Relaxed surfaces of TiS (P-6m2)

Miller indices refer to the conventional cell with roughly a = 3.3 Å, c = 3.2 Å. A slab's termination, or an adsorbate's site, needn't be the most stable one. Unless it was free, the lattice is the bulk crystal's, which may come from another functional.

A (0001) slab (10 S and 10 Ti atoms), relaxed in r2SCAN:
20
Lattice="3.2658 0 0 0 5.6565 0 0 0 30.7586" pbc="T T F"
S 1.633 4.631 7.399
Ti 0 5.587 8.899
Ti 1.633 2.93 9.01
S 0 1.879 10.497
S 1.633 4.735 10.602
Ti 1.633 2.815 12.145
Ti 0 0.027 12.173
S 0 1.898 13.769
S 1.633 4.717 13.775
Ti 0 0.008 15.378
Ti 1.633 2.836 15.38
S 0 1.889 16.984
S 1.633 4.726 16.99
Ti 1.633 2.855 18.586
Ti 0 5.643 18.613
S 0 1.906 20.156
S 1.633 4.707 20.262
Ti 0 0.101 21.749
Ti 1.633 2.759 21.859
S 0 1.802 23.36

A (10-11) slab (7 S and 7 Ti atoms), relaxed in r2SCAN with the first 6 atoms held:
14
Lattice="3.2658 0 0 1.6329 4.2795 0 0 0 27.7892" pbc="T T F"
S 3.266 1.123 11.595
Ti 1.633 2.952 11.949
S 3.266 3.534 13.718
Ti 3.266 1.082 14.072
S 1.633 1.665 15.84
Ti 3.266 3.493 16.194
S 1.633 0.611 7.281
Ti 3.266 2.328 7.821
S 1.633 2.983 9.486
Ti 1.633 0.554 9.783
S 1.633 4.08 17.932
Ti 1.633 1.638 18.375
S 3.266 2.232 20.275
Ti 1.633 4.075 20.264

A (20-21) slab (12 S and 12 Ti atoms), relaxed in r2SCAN with the first 8 atoms held:
24
Lattice="3.2658 0 0 1.6329 7.0185 0 0 0 29.1523" pbc="T T F"
Ti 1.633 4.739 12.527
S 3.266 2.889 12.743
Ti 3.266 0.66 13.821
S 3.266 5.829 14.037
Ti 3.266 3.599 15.115
S 1.633 1.75 15.331
Ti 3.266 6.539 16.41
S 1.633 4.689 16.625
S 3.266 5.001 7.466
Ti 1.633 6.733 7.619
S 1.633 1.136 8.737
Ti 3.266 2.942 8.782
Ti 3.266 5.865 9.859
S 1.633 3.993 10.196
Ti 1.633 1.79 11.229
S 1.633 6.972 11.429
Ti 1.633 2.443 17.693
S 3.266 0.607 17.942
Ti 1.633 5.417 19.021
S 3.266 3.541 19.137
Ti 3.266 1.371 20.317
S 3.266 6.478 20.62
Ti 3.266 4.204 21.364
S 1.633 2.533 21.889

A (11-20) slab (10 S and 10 Ti atoms), relaxed in r2SCAN:
20
Lattice="3.2117 0 0 0 5.6565 0 0 0 29.3961" pbc="T T F"
S 1.606 3.708 7.147
Ti 0 5.372 7.743
S 1.606 1.009 8.975
Ti 0 2.902 8.957
Ti 0 0.03 10.617
S 1.606 3.796 10.623
S 1.606 0.98 12.248
Ti 0 2.864 12.246
Ti 0 0.04 13.884
S 1.606 3.812 13.88
S 1.606 0.984 15.516
Ti 0 2.868 15.512
S 1.606 3.808 17.148
Ti 0 0.036 17.15
S 1.606 0.968 18.773
Ti 0 2.858 18.779
Ti 0 0.074 20.439
S 1.606 3.837 20.421
Ti 0 2.544 21.654
S 1.606 0.879 22.249

A (30-32) slab (15 S and 15 Ti atoms), relaxed in r2SCAN with the first 10 atoms held:
30
Lattice="3.2658 0 0 0 11.1729 0 0 0 26.0821" pbc="T T F"
Ti 1.633 1.338 11.415
S 0 10.649 11.415
S 1.633 6.447 12.228
Ti 0 8.309 12.228
S 0 2.245 13.041
Ti 1.633 4.108 13.041
S 1.633 9.217 13.854
Ti 0 11.079 13.854
S 0 5.015 14.667
Ti 1.633 6.877 14.667
S 1.633 9.08 7.259
Ti 0 10.781 7.628
S 0 5.081 8.099
Ti 1.633 6.84 8.351
S 1.633 0.987 8.823
Ti 0 2.785 9.097
Ti 1.633 9.694 9.717
S 0 7.82 9.828
S 1.633 3.65 10.633
Ti 0 5.52 10.586
S 1.633 0.821 15.447
Ti 0 2.701 15.514
S 0 7.801 16.216
Ti 1.633 9.683 16.33
Ti 0 5.516 17.126
S 1.633 3.577 17.217
Ti 1.633 1.236 17.754
S 0 10.626 18.082
Ti 0 8.239 18.483
S 1.633 6.516 18.822

A (11-22) slab (28 S and 28 Ti atoms), relaxed in r2SCAN:
56
Lattice="4.5805 0 0 0 11.3131 0 0 0 30.7294" pbc="T T F"
S 3.574 9.405 7.216
Ti 1.18 8.497 7.555
S 2.344 6.503 8.321
S 2.371 0.949 8.398
Ti 0.001 11.197 8.575
Ti 0.035 5.801 8.659
S 1.045 3.753 9.526
Ti 3.468 8.472 9.583
Ti 3.311 2.778 9.725
S 1.173 9.417 9.689
Ti 2.281 0.029 10.741
Ti 2.24 5.645 10.748
S 4.547 0.945 10.777
S 4.547 6.622 10.841
Ti 1.071 2.851 11.891
S 3.351 3.781 11.935
S 3.404 9.438 11.932
Ti 1.113 8.496 11.951
Ti 4.512 0.013 13.073
S 2.219 0.953 13.066
Ti 4.498 5.657 13.089
S 2.215 6.598 13.077
Ti 3.335 2.835 14.218
S 1.044 3.771 14.214
Ti 3.344 8.493 14.217
S 1.055 9.441 14.226
Ti 2.176 0.017 15.365
S 4.466 0.953 15.365
Ti 2.176 5.656 15.365
S 4.466 6.608 15.365
Ti 1.016 2.835 16.511
S 3.307 3.771 16.515
Ti 1.007 8.493 16.512
S 3.296 9.441 16.503
Ti 4.434 5.657 17.64
Ti 4.419 0.013 17.656
S 2.132 0.953 17.663
S 2.136 6.598 17.653
Ti 3.28 2.851 18.838
S 1 3.781 18.795
Ti 3.238 8.496 18.778
S 0.947 9.438 18.798
S 4.384 6.622 19.889
Ti 2.07 0.029 19.988
S 4.385 0.945 19.953
Ti 2.111 5.645 19.981
Ti 1.04 2.778 21.004
S 3.178 9.417 21.04
Ti 0.883 8.472 21.147
S 3.306 3.753 21.203
Ti 4.316 5.801 22.07
Ti 4.35 11.197 22.154
S 1.98 0.949 22.331
S 2.007 6.503 22.408
Ti 3.171 8.497 23.175
S 0.777 9.405 23.513

A (30-32) slab (30 S and 30 Ti atoms), relaxed in r2SCAN with the first 24 atoms held:
60
Lattice="3.2658 0 0 0 22.3457 0 0 0 26.8951" pbc="T T F"
Ti 1.633 1.338 11.415
S 0 10.649 11.415
Ti 1.633 12.511 11.415
S 0 21.821 11.415
S 1.633 6.447 12.228
Ti 0 8.309 12.228
S 1.633 17.62 12.228
Ti 0 19.482 12.228
S 0 2.245 13.041
Ti 1.633 4.108 13.041
S 0 13.418 13.041
Ti 1.633 15.28 13.041
S 1.633 9.217 13.854
Ti 0 11.079 13.854
S 1.633 20.39 13.854
Ti 0 22.252 13.854
S 0 5.015 14.667
Ti 1.633 6.877 14.667
S 0 16.188 14.667
Ti 1.633 18.05 14.667
S 1.633 0.813 15.48
Ti 0 2.676 15.48
S 1.633 11.986 15.48
Ti 0 13.849 15.48
S 1.633 20.222 7.265
Ti 0 21.923 7.631
S 0 4.953 8.061
S 0 16.213 8.114
Ti 1.633 6.657 8.417
Ti 1.633 17.975 8.353
S 1.633 0.954 8.818
S 1.633 12.108 8.91
Ti 0 2.734 9.135
Ti 0 13.876 9.136
S 0 7.974 9.675
Ti 1.633 20.844 9.721
S 0 18.971 9.829
Ti 1.633 9.793 9.876
Ti 0 5.54 10.532
S 1.633 3.64 10.641
S 1.633 14.82 10.638
Ti 0 16.674 10.594
S 0 7.795 16.219
Ti 1.633 9.675 16.321
S 0 18.961 16.257
Ti 1.633 20.842 16.348
S 1.633 14.777 17.026
Ti 0 5.493 17.125
Ti 0 16.655 17.143
S 1.633 3.561 17.197
Ti 1.633 1.233 17.779
Ti 1.633 12.496 17.939
S 0 10.554 18.03
S 0 21.777 18.095
Ti 0 8.201 18.504
Ti 0 19.399 18.551
S 1.633 6.475 18.822
S 1.633 17.614 18.903
Ti 1.633 15.218 19.292
S 0 13.495 19.638

A (30-31) slab (15 S and 15 Ti atoms), relaxed in r2SCAN with the first 12 atoms held:
30
Lattice="3.2658 0 0 1.6329 10.0417 0 0 0 27.8166" pbc="T T F"
S 3.266 0.479 11.421
Ti 1.633 5.367 11.873
S 3.266 3.56 12.325
Ti 1.633 8.449 12.778
S 3.266 6.642 13.23
Ti 3.266 1.489 13.682
S 3.266 9.724 14.134
Ti 3.266 4.57 14.587
S 1.633 2.764 15.039
Ti 3.266 7.652 15.491
S 1.633 5.846 15.944
Ti 1.633 0.692 16.396
S 3.266 8.033 7.717
Ti 1.633 9.763 7.688
S 1.633 1.295 8.528
Ti 3.266 3.035 8.464
Ti 3.266 6.162 9.269
S 1.633 4.387 9.608
Ti 3.266 9.199 9.99
S 1.633 7.406 10.553
Ti 1.633 2.3 10.955
S 1.633 8.93 16.846
Ti 1.633 3.798 17.314
S 3.266 1.952 17.673
Ti 1.633 6.91 18.218
S 3.266 5.044 18.752
Ti 1.633 9.972 19.097
S 3.266 8.175 19.61
Ti 3.266 2.89 19.795
S 1.633 1.31 20.518
